Relaxed point defects in Ta6Ni16Ge3Si4 (I4/mmm)

Each is one defect in a periodic cell, named by the atoms that it adds and removes. Nearby atoms may have rearranged, and its site needn't be the most stable one. Unless it was free, the lattice is the bulk crystal's, which may come from another functional.

One interstitial C atom (CGe6Ni32Si8Ta12, net moment 1 μB), relaxed in r2SCAN with the lattice free:
59
Lattice="-7.9311 0 0 0 -7.9311 0 0 0 11.2515" pbc="T T T"
Ni -3.965 -5.824 1.337
Ni -5.824 -3.966 1.337
Ni -2.106 -3.966 1.337
Ni -3.965 -2.107 1.337
Ni 0.001 -5.312 1.885
Ni 0.001 -2.619 1.885
Ni -5.311 0 1.885
Ni -2.618 0 1.885
Ta 0.001 0 2.273
Si -5.944 -5.944 2.817
Si -1.986 -5.944 2.817
Si -5.944 -1.987 2.817
Si -1.986 -1.987 2.817
Ta -3.965 -3.966 3.375
Ni -3.965 -6.626 3.685
Ni -6.626 -3.966 3.685
Ni -1.304 -3.966 3.685
Ni -3.965 -1.305 3.685
Ni 0.001 -6.079 4.263
Ni 0.001 -1.852 4.263
Ni -6.078 0 4.263
Ni -1.852 0 4.263
Ta -5.531 -5.532 5.618
Ta -2.399 -5.532 5.618
C -3.965 -3.966 5.618
Ge 0.001 -3.966 5.618
Ta -5.531 -2.399 5.618
Ta -2.399 -2.399 5.618
Ge -3.965 0 5.618
Ge 0.001 0 5.618
Ni 0.001 -6.079 6.973
Ni 0.001 -1.852 6.973
Ni -6.078 0 6.973
Ni -1.852 0 6.973
Ni -3.965 -6.626 7.551
Ni -6.626 -3.966 7.551
Ni -1.304 -3.966 7.551
Ni -3.965 -1.305 7.551
Ta -3.965 -3.966 7.86
Si -5.944 -5.944 8.419
Si -1.986 -5.944 8.419
Si -5.944 -1.987 8.419
Si -1.986 -1.987 8.419
Ta 0.001 0 8.962
Ni 0.001 -5.312 9.35
Ni 0.001 -2.619 9.35
Ni -5.311 0 9.35
Ni -2.618 0 9.35
Ni -3.965 -5.824 9.899
Ni -5.824 -3.966 9.899
Ni -2.106 -3.966 9.899
Ni -3.965 -2.107 9.899
Ta -6.325 -6.326 11.244
Ta -1.605 -6.326 11.244
Ge -3.965 -3.966 11.244
Ge 0.001 -3.966 11.244
Ta -6.325 -1.605 11.244
Ta -1.605 -1.605 11.244
Ge -3.965 0 11.244
